Relaxed surfaces of NiPd3 (I4/mmm)

Miller indices refer to the conventional cell with roughly a = 3.9 Å, c = 7.7 Å. A slab's termination, or an adsorbate's site, needn't be the most stable one. Unless it was free, the lattice is the bulk crystal's, which may come from another functional.

A (112) slab (4 Ni and 12 Pd atoms, net moment 7.6 μB), relaxed in RPBE:
16
Lattice="4.7731 0 0 0 5.5104 0 0 0 21.0295" pbc="T T F"
Pd 1.573 0 7.138
Pd 3.988 1.389 7.126
Pd 3.988 4.122 7.126
Ni 1.603 2.755 7.283
Ni 0.006 0 9.382
Pd 2.393 1.373 9.403
Pd 4.761 2.755 9.402
Pd 2.393 4.138 9.403
Pd 3.195 0 11.628
Pd 0.79 1.383 11.626
Ni 3.177 2.755 11.648
Pd 0.79 4.128 11.626
Ni 1.58 0 13.747
Pd 3.968 1.366 13.903
Pd 1.61 2.755 13.891
Pd 3.968 4.144 13.903

A (112) slab with O added as an adsorbate (8 Ni, 1 O and 24 Pd atoms, net moment 14.2 μB), relaxed in RPBE with the first 16 atoms held:
33
Lattice="4.7731 5.5104 0 -4.7731 5.5104 0 0 0 21.0295" pbc="T T F"
Pd -0.786 1.389 5.876
Pd -0.786 4.122 5.876
Pd -3.2 5.51 5.888
Pd 1.573 5.51 5.888
Pd -0.786 6.899 5.876
Pd -0.786 9.632 5.876
Ni 1.603 2.755 6.033
Ni 1.603 8.266 6.033
Ni -4.767 5.51 8.132
Ni 0.006 5.51 8.132
Pd -0.012 2.755 8.152
Pd -2.38 4.138 8.153
Pd 2.393 4.138 8.153
Pd -2.38 6.883 8.153
Pd 2.393 6.883 8.153
Pd -0.012 8.266 8.152
Pd 0.8 1.377 10.38
Ni -1.599 2.751 10.386
Pd 0.815 4.109 10.398
Pd -1.562 5.509 10.372
Pd 3.2 5.504 10.359
Pd 0.79 6.895 10.401
Ni -1.579 8.266 10.387
Pd 0.808 9.649 10.393
Ni 1.584 5.483 12.494
Pd -0.879 1.364 12.625
Pd -0.789 4.1 12.626
Ni -3.213 5.456 12.613
Pd -0.799 9.667 12.636
Pd 1.583 2.771 12.712
Pd -0.737 6.849 12.728
Pd 1.588 8.273 12.65
O -2.496 6.647 13.748

A (112) slab with O added as an adsorbate (8 Ni, 1 O and 24 Pd atoms, net moment 14.6 μB), relaxed in RPBE with the first 16 atoms held:
33
Lattice="4.7731 5.5104 0 -4.7731 5.5104 0 0 0 21.0295" pbc="T T F"
Pd -0.786 1.389 5.876
Pd -0.786 4.122 5.876
Pd -3.2 5.51 5.888
Pd 1.573 5.51 5.888
Pd -0.786 6.899 5.876
Pd -0.786 9.632 5.876
Ni 1.603 2.755 6.033
Ni 1.603 8.266 6.033
Ni -4.767 5.51 8.132
Ni 0.006 5.51 8.132
Pd -0.012 2.755 8.152
Pd -2.38 4.138 8.153
Pd 2.393 4.138 8.153
Pd -2.38 6.883 8.153
Pd 2.393 6.883 8.153
Pd -0.012 8.266 8.152
Pd 0.788 1.388 10.387
Ni -1.603 2.767 10.388
Pd 0.785 4.145 10.361
Pd -1.584 5.524 10.377
Pd 3.196 5.499 10.384
Pd 0.808 6.917 10.403
Ni -1.594 8.281 10.397
Pd 0.787 9.647 10.373
Ni 1.564 5.554 12.501
Pd -0.859 1.435 12.611
Pd 1.612 2.802 12.625
Pd -0.76 4.172 12.638
Ni -3.168 5.603 12.593
Pd -0.831 6.895 12.633
Pd 1.585 8.283 12.745
Pd -0.869 9.703 12.766
O 0.908 9.964 13.765

A (112) slab with Pd8 beyond the crystal's formula (3 Ni and 17 Pd atoms, net moment 8.8 μB), relaxed in r2SCAN:
20
Lattice="4.6849 0 0 0 5.4152 0 0 0 23.1185" pbc="T T F"
Pd 1.515 0 7.128
Pd 3.891 1.341 7.113
Pd 1.556 2.708 7.086
Pd 3.891 4.074 7.113
Ni 0.018 0 9.275
Pd 2.354 1.351 9.382
Pd 4.667 2.708 9.366
Pd 2.354 4.064 9.382
Pd 3.12 0 11.559
Pd 0.778 1.346 11.559
Ni 3.12 2.708 11.559
Pd 0.778 4.069 11.559
Pd 3.886 1.351 13.736
Pd 3.886 4.064 13.736
Ni 1.537 0 13.844
Pd 1.573 2.708 13.752
Pd 0.04 0 15.991
Pd 2.35 1.341 16.005
Pd 0 2.708 16.033
Pd 2.35 4.074 16.005

A (112) slab with Pd8 beyond the crystal's formula (8 Ni and 32 Pd atoms, net moment 19.1 μB), relaxed in r2SCAN:
40
Lattice="4.6849 0 0 0 10.8303 0 0 0 23.1185" pbc="T T F"
Pd 3.905 1.312 7.136
Pd 1.565 2.708 7.105
Pd 3.905 4.104 7.136
Pd 1.526 5.488 7.134
Pd 3.893 6.8 7.092
Pd 3.893 9.446 7.092
Pd 1.526 10.758 7.134
Ni 1.566 8.123 7.22
Ni 0.018 0.001 9.284
Ni 0.018 5.414 9.284
Pd 0.009 8.123 9.331
Pd 2.345 1.347 9.383
Pd 4.66 2.708 9.377
Pd 2.345 4.068 9.383
Pd 2.369 6.773 9.371
Pd 2.369 9.473 9.371
Pd 0.771 6.762 11.537
Pd 0.771 9.483 11.537
Pd 3.12 0 11.559
Pd 0.785 1.347 11.581
Ni 3.12 2.708 11.564
Pd 0.785 4.068 11.581
Pd 3.12 5.415 11.559
Ni 3.12 8.123 11.555
Pd 3.871 1.358 13.747
Pd 3.871 4.058 13.747
Pd 3.895 6.762 13.735
Pd 1.58 8.123 13.742
Pd 3.895 9.483 13.735
Pd 1.546 2.708 13.788
Ni 1.538 5.416 13.834
Ni 1.538 10.829 13.834
Ni 4.674 2.708 15.899
Pd 0.029 0.073 15.985
Pd 2.347 1.384 16.026
Pd 2.347 4.031 16.026
Pd 0.029 5.343 15.985
Pd 2.335 6.727 15.983
Pd 4.675 8.123 16.013
Pd 2.335 9.519 15.983

A (112) slab (5 Ni and 15 Pd atoms, net moment 10.1 μB), relaxed in r2SCAN:
20
Lattice="4.6849 0 0 0 5.4152 0 0 0 23.1185" pbc="T T F"
Pd 1.509 0 7.144
Pd 3.882 1.365 7.11
Pd 3.882 4.05 7.11
Ni 1.53 2.708 7.235
Ni 0.016 0 9.286
Pd 0.002 2.708 9.334
Pd 2.356 1.353 9.374
Pd 2.356 4.062 9.374
Pd 3.12 0 11.559
Pd 0.778 1.349 11.559
Ni 3.12 2.708 11.559
Pd 0.778 4.066 11.559
Pd 3.884 1.353 13.745
Pd 3.884 4.062 13.745
Ni 1.539 0 13.833
Pd 1.554 2.708 13.785
Ni 0.026 2.708 15.884
Pd 0.046 0 15.974
Pd 2.359 1.365 16.009
Pd 2.359 4.05 16.009

A (112) slab with H added as an adsorbate (1 H, 8 Ni and 24 Pd atoms, net moment 14.8 μB), relaxed in RPBE with the first 16 atoms held:
33
Lattice="4.7731 5.5104 0 -4.7731 5.5104 0 0 0 21.0295" pbc="T T F"
Pd -0.786 1.389 5.876
Pd -0.786 4.122 5.876
Pd -3.2 5.51 5.888
Pd 1.573 5.51 5.888
Pd -0.786 6.899 5.876
Pd -0.786 9.632 5.876
Ni 1.603 2.755 6.033
Ni 1.603 8.266 6.033
Ni -4.767 5.51 8.132
Ni 0.006 5.51 8.132
Pd -0.012 2.755 8.152
Pd -2.38 4.138 8.153
Pd 2.393 4.138 8.153
Pd -2.38 6.883 8.153
Pd 2.393 6.883 8.153
Pd -0.012 8.266 8.152
Pd 0.79 1.386 10.386
Ni -1.601 2.755 10.398
Pd 0.79 4.125 10.386
Pd -1.58 5.508 10.38
Pd 3.193 5.513 10.38
Pd 0.788 6.892 10.374
Ni -1.597 8.266 10.397
Pd 0.788 9.639 10.374
Ni -3.194 5.503 12.498
Ni 1.579 5.518 12.498
Pd -0.81 6.879 12.646
Pd 1.585 8.266 12.646
Pd -0.81 9.652 12.646
Pd -0.826 1.345 12.683
Pd 1.619 2.755 12.689
Pd -0.826 4.166 12.683
H -0.013 2.755 13.487

A (112) slab with H added as an adsorbate (1 H, 8 Ni and 24 Pd atoms, net moment 14.6 μB), relaxed in RPBE with the first 16 atoms held:
33
Lattice="4.7731 5.5104 0 -4.7731 5.5104 0 0 0 21.0295" pbc="T T F"
Pd -0.786 1.389 5.876
Pd -0.786 4.122 5.876
Pd -3.2 5.51 5.888
Pd 1.573 5.51 5.888
Pd -0.786 6.899 5.876
Pd -0.786 9.632 5.876
Ni 1.603 2.755 6.033
Ni 1.603 8.266 6.033
Ni -4.767 5.51 8.132
Ni 0.006 5.51 8.132
Pd -0.012 2.755 8.152
Pd -2.38 4.138 8.153
Pd 2.393 4.138 8.153
Pd -2.38 6.883 8.153
Pd 2.393 6.883 8.153
Pd -0.012 8.266 8.152
Pd 0.793 1.385 10.381
Ni -1.598 2.756 10.393
Pd 0.799 4.123 10.383
Pd -1.572 5.512 10.38
Pd 3.197 5.509 10.372
Pd 0.79 6.895 10.384
Ni -1.59 8.27 10.4
Pd 0.796 9.644 10.378
Ni -3.195 5.515 12.523
Ni 1.592 5.51 12.497
Pd -0.833 1.372 12.647
Pd -0.794 4.133 12.648
Pd 1.605 8.281 12.642
Pd 1.595 2.765 12.68
Pd -0.777 6.87 12.69
Pd -0.797 9.67 12.654
H -2.446 6.787 13.429

A (112) slab with H added as an adsorbate (1 H, 8 Ni and 24 Pd atoms, net moment 14.8 μB), relaxed in RPBE with the first 16 atoms held:
33
Lattice="4.7731 5.5104 0 -4.7731 5.5104 0 0 0 21.0295" pbc="T T F"
Pd -0.786 1.389 5.876
Pd -0.786 4.122 5.876
Pd -3.2 5.51 5.888
Pd 1.573 5.51 5.888
Pd -0.786 6.899 5.876
Pd -0.786 9.632 5.876
Ni 1.603 2.755 6.033
Ni 1.603 8.266 6.033
Ni -4.767 5.51 8.132
Ni 0.006 5.51 8.132
Pd -0.012 2.755 8.152
Pd -2.38 4.138 8.153
Pd 2.393 4.138 8.153
Pd -2.38 6.883 8.153
Pd 2.393 6.883 8.153
Pd -0.012 8.266 8.152
Pd 0.785 1.38 10.378
Ni -1.6 2.755 10.405
Pd 0.785 4.13 10.378
Pd -1.581 5.508 10.384
Pd 3.192 5.513 10.384
Pd 0.788 6.896 10.378
Ni -1.599 8.266 10.393
Pd 0.788 9.635 10.378
Ni -3.203 5.515 12.493
Ni 1.57 5.506 12.493
Pd 1.622 2.755 12.633
Pd -0.796 1.349 12.703
Pd -0.796 4.161 12.703
Pd -0.806 6.876 12.65
Pd 1.587 8.266 12.689
Pd -0.806 9.655 12.65
H -1.598 2.755 13.555
